Relaxed structures from a DFT study of CH2C(C)O adsorbed on Mo(321)

They can include metastable forms and reference structures, such as a clean host or a free molecule. Learned potentials proposed many of the starting structures, and made any amorphous part.

A slab (C3H2Mo66O), relaxed in rev-vdW-DF2 with the first 30 atoms held:
72
Lattice="9.9571 0 0 -1.9914 11.1768 0 0 0 25" pbc="T T F"
Mo 0 0 6
Mo 7.966 1.863 6
Mo 5.974 3.726 6
Mo 3.983 5.588 6
Mo 1.991 7.451 6
Mo 0 9.314 6
Mo 2.987 0.532 6.841
Mo 0.996 2.395 6.841
Mo 8.961 4.258 6.841
Mo 6.97 6.121 6.841
Mo 4.978 7.983 6.841
Mo 2.987 9.846 6.841
Mo 5.974 1.065 7.683
Mo 3.983 2.927 7.683
Mo 1.991 4.79 7.683
Mo 0 6.653 7.683
Mo 7.966 8.516 7.683
Mo 5.974 10.379 7.683
Mo 8.961 1.597 8.525
Mo 6.97 3.46 8.525
Mo 4.978 5.322 8.525
Mo 2.987 7.185 8.525
Mo 0.996 9.048 8.525
Mo -0.996 10.911 8.525
Mo 3.983 0.266 9.366
Mo 1.991 2.129 9.366
Mo 0 3.992 9.366
Mo 7.966 5.854 9.366
Mo 5.974 7.717 9.366
Mo 3.983 9.58 9.366
Mo 6.988 0.792 10.222
Mo 4.993 2.647 10.215
Mo 2.999 4.52 10.214
Mo 0.998 6.389 10.176
Mo -0.978 8.249 10.219
Mo 6.99 10.116 10.214
Mo 0.039 1.307 11.067
Mo 7.995 3.17 11.065
Mo 6.014 5.042 11.073
Mo 4.021 6.893 11.063
Mo 2.03 8.753 11.083
Mo 0.041 10.624 11.074
Mo 3.02 1.84 11.921
Mo 0.994 3.733 11.865
Mo -0.978 5.594 11.873
Mo 7.027 7.459 11.88
Mo 5.015 9.276 11.921
Mo 3.015 11.147 11.927
Mo 4.023 4.221 12.735
Mo 1.957 6.102 12.739
Mo 7.975 0.51 12.765
Mo 5.991 2.379 12.783
Mo 0.017 7.967 12.771
Mo 7.986 9.851 12.778
Mo 0.956 1.075 13.489
Mo 8.986 2.966 13.462
Mo 6.987 4.823 13.47
Mo 4.924 6.623 13.538
Mo 2.945 8.542 13.53
Mo 0.971 10.404 13.498
Mo 7.944 7.159 14.221
Mo 5.933 9.006 14.225
Mo 3.965 10.875 14.23
Mo 3.943 1.612 14.277
Mo 2.037 3.438 14.303
Mo -0.056 5.358 14.335
C 3.227 5.721 14.416
C 2.759 5.001 15.581
O 1.384 5.005 15.807
H 4.517 3.838 16.099
C 3.424 3.851 16.15
H 2.98 3.429 17.056

A slab (C3H2Mo66O), relaxed in rev-vdW-DF2 with the first 30 atoms held:
72
Lattice="9.9571 0 0 -1.9914 11.1768 0 0 0 25" pbc="T T F"
Mo 0 0 6
Mo 7.966 1.863 6
Mo 5.974 3.726 6
Mo 3.983 5.588 6
Mo 1.991 7.451 6
Mo 0 9.314 6
Mo 2.987 0.532 6.841
Mo 0.996 2.395 6.841
Mo 8.961 4.258 6.841
Mo 6.97 6.121 6.841
Mo 4.978 7.983 6.841
Mo 2.987 9.846 6.841
Mo 5.974 1.065 7.683
Mo 3.983 2.927 7.683
Mo 1.991 4.79 7.683
Mo 0 6.653 7.683
Mo 7.966 8.516 7.683
Mo 5.974 10.379 7.683
Mo 8.961 1.597 8.525
Mo 6.97 3.46 8.525
Mo 4.978 5.322 8.525
Mo 2.987 7.185 8.525
Mo 0.996 9.048 8.525
Mo -0.996 10.911 8.525
Mo 3.983 0.266 9.366
Mo 1.991 2.129 9.366
Mo 0 3.992 9.366
Mo 7.966 5.854 9.366
Mo 5.974 7.717 9.366
Mo 3.983 9.58 9.366
Mo 6.987 0.794 10.207
Mo 5.002 2.649 10.196
Mo 2.991 4.532 10.243
Mo 1.014 6.367 10.21
Mo -0.976 8.24 10.236
Mo 6.99 10.104 10.208
Mo 0.039 1.309 11.068
Mo 8.009 3.171 11.061
Mo 6.009 5.042 11.061
Mo 4.013 6.894 11.095
Mo 2.023 8.753 11.076
Mo 0.033 10.624 11.057
Mo 3.022 1.824 11.888
Mo 1.033 3.729 11.941
Mo -0.968 5.581 11.883
Mo 7.011 7.445 11.886
Mo 5.022 9.286 11.91
Mo 3.029 11.163 11.896
Mo 7.994 0.506 12.749
Mo 6.016 2.369 12.768
Mo 4.056 4.151 12.754
Mo -0.035 7.972 12.75
Mo 7.967 9.854 12.787
Mo 2.01 6.207 12.91
Mo 0.959 1.088 13.494
Mo 8.95 2.961 13.49
Mo 6.977 4.795 13.461
Mo 4.931 6.619 13.532
Mo 2.935 8.654 13.547
Mo 0.933 10.433 13.483
Mo 3.933 1.55 14.235
Mo 7.907 7.134 14.219
Mo 5.943 9.006 14.225
Mo 3.989 10.916 14.225
Mo 2.066 3.437 14.266
Mo -0.17 5.266 14.343
C 3.425 5.344 14.407
C 2.013 7.234 15.145
C 2.312 5.821 15.162
H 2.909 7.851 15.489
O 1.411 4.926 15.738
H 1.091 7.537 15.656

A slab (C3H2Mo66O), relaxed in rev-vdW-DF2 with the first 30 atoms held:
72
Lattice="9.9571 0 0 -1.9914 11.1768 0 0 0 25" pbc="T T F"
Mo 0 0 6
Mo 7.966 1.863 6
Mo 5.974 3.726 6
Mo 3.983 5.588 6
Mo 1.991 7.451 6
Mo 0 9.314 6
Mo 2.987 0.532 6.841
Mo 0.996 2.395 6.841
Mo 8.961 4.258 6.841
Mo 6.97 6.121 6.841
Mo 4.978 7.983 6.841
Mo 2.987 9.846 6.841
Mo 5.974 1.065 7.683
Mo 3.983 2.927 7.683
Mo 1.991 4.79 7.683
Mo 0 6.653 7.683
Mo 7.966 8.516 7.683
Mo 5.974 10.379 7.683
Mo 8.961 1.597 8.525
Mo 6.97 3.46 8.525
Mo 4.978 5.322 8.525
Mo 2.987 7.185 8.525
Mo 0.996 9.048 8.525
Mo -0.996 10.911 8.525
Mo 3.983 0.266 9.366
Mo 1.991 2.129 9.366
Mo 0 3.992 9.366
Mo 7.966 5.854 9.366
Mo 5.974 7.717 9.366
Mo 3.983 9.58 9.366
Mo 6.988 0.795 10.21
Mo 5.003 2.659 10.207
Mo 2.996 4.521 10.216
Mo 1.007 6.374 10.198
Mo -0.983 8.247 10.225
Mo 6.993 10.111 10.212
Mo 0.045 1.308 11.07
Mo 8.012 3.175 11.077
Mo 6.014 5.048 11.091
Mo 4.021 6.893 11.085
Mo 2.027 8.751 11.063
Mo 0.038 10.621 11.058
Mo 3.032 1.823 11.879
Mo 1.01 3.697 11.92
Mo -0.973 5.581 11.887
Mo 7.008 7.444 11.888
Mo 5.021 9.272 11.918
Mo 3.036 11.168 11.896
Mo 0.006 7.972 12.72
Mo 8.002 0.52 12.751
Mo 6.004 2.395 12.768
Mo 4.011 4.189 12.754
Mo 1.974 6.126 12.758
Mo 7.979 9.842 12.78
Mo 0.983 1.079 13.492
Mo 8.941 2.923 13.477
Mo 6.983 4.825 13.495
Mo 2.977 8.601 13.533
Mo 0.987 10.407 13.471
Mo 4.859 6.624 13.622
Mo 3.982 1.561 14.234
Mo 2.081 3.403 14.232
Mo 7.932 7.172 14.219
Mo 5.956 9.034 14.219
Mo 3.996 10.937 14.222
Mo 0.024 5.403 14.342
C 3.018 6.709 14.603
C 1.926 6.202 15.386
O 1.734 4.84 15.676
H 0.744 7.995 15.795
C 0.768 6.908 15.902
H 0.405 6.521 16.863

A slab (C3H2Mo66O), relaxed in rev-vdW-DF2 with the first 30 atoms held:
72
Lattice="9.9571 0 0 -1.9914 11.1768 0 0 0 25" pbc="T T F"
Mo 0 0 6
Mo 7.966 1.863 6
Mo 5.974 3.726 6
Mo 3.983 5.588 6
Mo 1.991 7.451 6
Mo 0 9.314 6
Mo 2.987 0.532 6.841
Mo 0.996 2.395 6.841
Mo 8.961 4.258 6.841
Mo 6.97 6.121 6.841
Mo 4.978 7.983 6.841
Mo 2.987 9.846 6.841
Mo 5.974 1.065 7.683
Mo 3.983 2.927 7.683
Mo 1.991 4.79 7.683
Mo 0 6.653 7.683
Mo 7.966 8.516 7.683
Mo 5.974 10.379 7.683
Mo 8.961 1.597 8.525
Mo 6.97 3.46 8.525
Mo 4.978 5.322 8.525
Mo 2.987 7.185 8.525
Mo 0.996 9.048 8.525
Mo -0.996 10.911 8.525
Mo 3.983 0.266 9.366
Mo 1.991 2.129 9.366
Mo 0 3.992 9.366
Mo 7.966 5.854 9.366
Mo 5.974 7.717 9.366
Mo 3.983 9.58 9.366
Mo 6.972 0.795 10.18
Mo 4.991 2.659 10.219
Mo 3.007 4.525 10.213
Mo 1.016 6.38 10.216
Mo -0.97 8.232 10.21
Mo 6.982 10.113 10.23
Mo 0.033 1.322 11.081
Mo 7.989 3.163 11.065
Mo 6.016 5.032 11.063
Mo 4.025 6.898 11.078
Mo 2.036 8.758 11.068
Mo 0.035 10.63 11.064
Mo 4.992 0.002 11.859
Mo 3.035 1.866 11.883
Mo 1.035 3.697 11.914
Mo -0.96 5.541 11.915
Mo 7.01 7.414 11.909
Mo 5.013 9.312 11.93
Mo 7.965 0.543 12.742
Mo 5.973 2.387 12.752
Mo 3.994 4.269 12.785
Mo 2.016 6.106 12.76
Mo 0.042 7.952 12.783
Mo 8.03 9.764 12.775
Mo 0.952 1.057 13.521
Mo 6.93 4.795 13.494
Mo 4.948 6.674 13.492
Mo 3 8.565 13.488
Mo 1.017 10.403 13.462
Mo 8.88 2.973 13.674
Mo 3.962 1.556 14.214
Mo 1.97 3.43 14.223
Mo -0.006 5.284 14.224
Mo 7.918 7.146 14.234
Mo 6.041 9.084 14.278
Mo 3.9 10.948 14.317
C 7.346 11.033 14.349
C 8.323 0.452 15.147
C 8.395 1.854 15.602
O 5.405 10.709 15.705
H 7.446 2.199 16.04
H 9.223 2.023 16.309

A slab (C3H2Mo66O), relaxed in rev-vdW-DF2 with the first 30 atoms held:
72
Lattice="9.9571 0 0 -1.9914 11.1768 0 0 0 25" pbc="T T F"
Mo 0 0 6
Mo 7.966 1.863 6
Mo 5.974 3.726 6
Mo 3.983 5.588 6
Mo 1.991 7.451 6
Mo 0 9.314 6
Mo 2.987 0.532 6.841
Mo 0.996 2.395 6.841
Mo 8.961 4.258 6.841
Mo 6.97 6.121 6.841
Mo 4.978 7.983 6.841
Mo 2.987 9.846 6.841
Mo 5.974 1.065 7.683
Mo 3.983 2.927 7.683
Mo 1.991 4.79 7.683
Mo 0 6.653 7.683
Mo 7.966 8.516 7.683
Mo 5.974 10.379 7.683
Mo 8.961 1.597 8.525
Mo 6.97 3.46 8.525
Mo 4.978 5.322 8.525
Mo 2.987 7.185 8.525
Mo 0.996 9.048 8.525
Mo -0.996 10.911 8.525
Mo 3.983 0.266 9.366
Mo 1.991 2.129 9.366
Mo 0 3.992 9.366
Mo 7.966 5.854 9.366
Mo 5.974 7.717 9.366
Mo 3.983 9.58 9.366
Mo 6.989 0.801 10.214
Mo 4.998 2.656 10.217
Mo 3.011 4.507 10.216
Mo 1.012 6.385 10.224
Mo -0.99 8.249 10.181
Mo 6.983 10.112 10.217
Mo 0.041 1.309 11.061
Mo 8.008 3.171 11.077
Mo 6.015 5.031 11.066
Mo 4.019 6.902 11.063
Mo 2.026 8.775 11.081
Mo 0.035 10.613 11.084
Mo 6.978 7.454 11.847
Mo 3.024 1.815 11.909
Mo 1.034 3.696 11.918
Mo -0.966 5.582 11.916
Mo 5.035 9.317 11.879
Mo 3.024 11.146 11.922
Mo -0.004 7.972 12.724
Mo 7.968 9.832 12.744
Mo 7.977 0.543 12.785
Mo 5.997 2.383 12.765
Mo 4.022 4.226 12.787
Mo 2.063 6.052 12.78
Mo 0.959 1.065 13.482
Mo 8.921 2.952 13.49
Mo 6.984 4.83 13.491
Mo 5.012 6.684 13.457
Mo 2.97 8.503 13.51
Mo 0.894 10.444 13.731
Mo 3.962 1.552 14.223
Mo 1.936 3.427 14.236
Mo 5.971 9.014 14.211
Mo 3.979 10.867 14.217
Mo 0.052 5.372 14.266
Mo 7.938 7.203 14.301
C 1.354 7.353 14.339
C 0.429 8.014 15.226
O 0.518 9.333 15.422
C -0.502 7.147 15.957
H -0.004 6.24 16.39
H -1.111 7.61 16.751
